Relaxed surfaces of MgZn4Se5 (I-4)

Miller indices refer to the conventional cell with roughly a = 9.0 Å, c = 5.7 Å. A slab's termination, or an adsorbate's site, needn't be the most stable one. Unless it was free, the lattice is the bulk crystal's, which may come from another functional.

A (210) slab (6 Mg, 30 Se and 24 Zn atoms), relaxed in r2SCAN+rVV10:
60
Lattice="5.7021 0 0 0 20.1391 0 0 0 24.509" pbc="T T F"
Se 4.373 3.934 7.037
Se 4.356 8.169 7.011
Se 4.188 20.096 6.989
Se 4.281 12.113 7.086
Se 4.306 16.102 7.099
Mg 3.161 6.05 7.61
Zn 3.179 1.989 7.695
Zn 3.182 10.106 7.728
Zn 3.172 14.112 7.744
Zn 3.164 18.088 7.732
Zn 5.593 4.024 9.128
Zn 5.589 8.09 9.095
Zn 5.612 12.066 9.111
Zn 5.609 16.099 9.145
Mg 5.61 20.132 9.1
Se 1.304 14.084 9.238
Se 1.382 2.072 9.274
Se 1.269 6.055 9.274
Se 1.343 10.076 9.266
Se 1.377 18.055 9.313
Se 4.137 8.046 11.111
Se 4.158 0.008 11.248
Se 4.2 4.027 11.188
Zn 2.751 6.017 11.249
Se 4.27 12.024 11.207
Se 4.26 16.166 11.234
Zn 2.763 2.031 11.312
Zn 2.774 10.08 11.277
Mg 2.769 14.092 11.341
Zn 2.779 18.12 11.344
Zn 5.63 4.033 13.165
Mg 5.62 8.061 13.168
Zn 5.625 12.073 13.232
Zn 5.614 20.122 13.197
Se 1.307 2.006 13.261
Se 1.409 5.987 13.276
Se 1.418 10.129 13.302
Zn 5.602 16.137 13.26
Se 1.349 18.126 13.321
Se 1.286 14.107 13.398
Se 4.228 4.098 15.196
Se 4.194 12.077 15.243
Se 4.12 16.098 15.235
Se 4.233 20.081 15.235
Se 4.155 8.069 15.271
Mg 2.759 2.021 15.409
Zn 2.758 6.054 15.364
Zn 2.761 10.087 15.398
Zn 2.738 14.063 15.414
Zn 2.742 18.129 15.381
Zn 0.328 0.025 16.815
Zn 0.313 4.065 16.777
Zn 0.321 8.041 16.765
Zn 0.331 12.047 16.781
Mg 0.31 16.103 16.899
Se 1.455 6.051 17.41
Se 1.43 10.04 17.423
Se 1.337 2.057 17.52
Se 1.505 13.984 17.498
Se 1.522 18.219 17.472

A (132) slab (6 Mg, 30 Se and 24 Zn atoms), relaxed in r2SCAN+rVV10 with the first 20 atoms held:
60
Lattice="6.9776 0 0 -2.3178 16.4492 0 0 0 24.5369" pbc="T T F"
Se 1.133 4.129 11.19
Zn -1.139 13.164 11.246
Se 5.786 0.865 11.332
Zn 5.807 3.314 11.261
Zn 1.147 6.572 11.277
Se 3.479 7.321 11.259
Mg 3.495 9.871 11.266
Se -1.078 10.72 11.281
Se 1.171 13.984 11.266
Zn 1.188 16.435 11.278
Se 4.628 14 13.205
Se 2.314 0.743 13.274
Mg 2.33 3.293 13.281
Se 4.734 4.142 13.296
Zn 4.674 6.586 13.261
Se 0.006 7.406 13.281
Zn 0.023 9.857 13.293
Se 2.303 10.737 13.347
Zn 2.324 13.185 13.276
Zn 4.641 16.444 13.292
Se 5.801 0.801 7.009
Se 1.213 3.944 7.061
Se 3.682 7.381 7.085
Se -1.051 10.641 7.1
Se 1.224 13.953 7.127
Mg 1.457 6.368 7.626
Zn 6.087 3.048 7.713
Zn 3.848 9.665 7.704
Zn -0.826 12.915 7.742
Zn 1.464 16.244 7.726
Zn 2.292 3.323 9.141
Mg 6.927 0.026 9.161
Zn 4.629 6.607 9.184
Zn -0.033 9.907 9.185
Se 2.29 10.718 9.184
Zn 2.27 13.176 9.181
Se 2.353 0.868 9.308
Se 4.619 4.139 9.267
Se -0.045 7.454 9.327
Se 4.618 13.924 9.267
Se 3.447 7.441 15.212
Se 5.781 0.851 15.261
Se -1.186 10.635 15.279
Se 1.21 14.035 15.274
Zn 3.455 0.038 15.358
Zn 5.784 3.309 15.395
Se 1.114 4.163 15.356
Zn 1.129 6.636 15.367
Zn 3.441 9.893 15.377
Mg -1.194 13.189 15.379
Zn 2.62 3.035 16.838
Zn 0.37 9.657 16.812
Zn 2.666 12.963 16.833
Zn -2.043 16.24 16.818
Mg 4.954 6.373 16.923
Se 2.371 0.746 17.416
Se 2.425 10.674 17.444
Se 4.712 3.946 17.476
Se 0.198 7.391 17.477
Se 4.681 13.992 17.534

A (100) slab (3 Mg, 15 Se and 12 Zn atoms), relaxed in r2SCAN+rVV10:
30
Lattice="5.7021 0 0 0 9.0065 0 0 0 28.7796" pbc="T T F"
Se 4.388 7.897 7.97
Zn 2.872 0.517 8.346
Se 1.322 2.052 8.869
Zn 3.258 6.415 9.499
Se 4.358 4.378 9.79
Mg 0.022 0.082 9.879
Zn 2.77 2.812 10.752
Se 1.418 7.151 10.835
Zn 5.613 5.305 11.637
Se 4.145 0.942 11.706
Se 1.331 3.562 12.569
Zn 2.807 8.116 12.634
Se 4.303 6.361 13.445
Zn 5.635 1.774 13.474
Se 1.362 0 14.39
Mg 2.831 4.503 14.39
Se 4.303 2.645 15.335
Zn 5.635 7.233 15.306
Zn 2.807 0.891 16.145
Se 1.331 5.445 16.211
Zn 5.613 3.701 17.143
Se 4.145 8.064 17.074
Se 1.418 1.856 17.944
Zn 2.77 6.195 18.028
Mg 0.022 8.925 18.901
Se 4.358 4.629 18.989
Zn 3.258 2.591 19.28
Se 1.322 6.954 19.911
Zn 2.872 8.49 20.434
Se 4.388 1.11 20.81

A (310) slab (8 Mg, 40 Se and 32 Zn atoms), relaxed in r2SCAN+rVV10 with the first 30 atoms held:
80
Lattice="11.4043 0 0 2.8511 14.2405 0 0 0 25.7124" pbc="T T F"
Se 1.367 2.546 10.805
Se 7.069 2.546 10.805
Zn 5.697 0.545 11.144
Zn 11.399 0.545 11.144
Se 4.277 12.816 11.432
Se 9.979 12.816 11.432
Zn 2.846 10.847 11.721
Zn 8.548 10.847 11.721
Se 4.218 8.847 12.06
Se 9.921 8.847 12.06
Zn 2.856 6.832 12.311
Zn 8.559 6.832 12.311
Se 4.335 4.9 12.554
Se 10.037 4.9 12.554
Mg 2.851 2.848 12.856
Mg 8.553 2.848 12.856
Se 4.335 0.797 13.159
Se 10.037 0.797 13.159
Zn 5.708 13.105 13.401
Zn 11.41 13.105 13.401
Se 7.069 11.09 13.653
Se 12.772 11.09 13.653
Zn 5.697 9.089 13.992
Zn 11.399 9.089 13.992
Se 1.426 7.12 14.28
Se 7.128 7.12 14.28
Zn 5.697 5.151 14.569
Zn 11.399 5.151 14.569
Se 1.367 3.15 14.908
Se 7.069 3.15 14.908
Se 10.499 12.262 7.223
Se 4.215 12.145 7.354
Se 4.497 8.042 7.841
Se 10.058 8.263 7.796
Mg 13.131 12.439 7.799
Zn 9.214 10.461 8.176
Zn 3.479 10.086 8.266
Se 4.396 4.206 8.446
Se 10.119 4.373 8.412
Zn 3.296 6.265 8.827
Zn 8.957 6.426 8.787
Se 4.379 0.26 9.085
Se 9.971 0.437 9.136
Zn 3.271 2.316 9.34
Zn 8.893 2.586 9.281
Zn 5.619 12.692 9.328
Zn 10.894 13.194 9.326
Se 7.26 10.714 9.62
Se 12.951 10.59 9.687
Mg 11.408 8.578 9.929
Mg 5.803 8.611 9.968
Se 1.462 6.508 10.329
Se 7.162 6.487 10.358
Zn 5.647 4.537 10.491
Zn 11.393 4.556 10.494
Zn 11.394 1.149 15.214
Zn 5.648 1.151 15.226
Se 4.325 13.439 15.372
Se 10.002 13.439 15.366
Mg 2.966 11.313 15.738
Mg 8.551 11.365 15.786
Se 10.092 9.344 16.024
Se 4.416 9.209 16.1
Zn 8.891 3.17 16.423
Zn 3.273 3.329 16.386
Zn 8.068 6.809 16.381
Zn 2.772 7.219 16.388
Se 9.977 5.302 16.574
Se 4.373 5.398 16.628
Zn 6.122 13.582 16.939
Zn 11.84 13.609 16.869
Se 4.383 1.418 17.274
Se 10.135 1.404 17.294
Zn 12.039 9.821 17.435
Zn 6.364 9.514 17.545
Mg 10.278 7.51 17.944
Se 7.209 11.716 17.914
Se 13.055 11.86 17.869
Se 12.774 7.773 18.363
Se 7.649 7.707 18.496
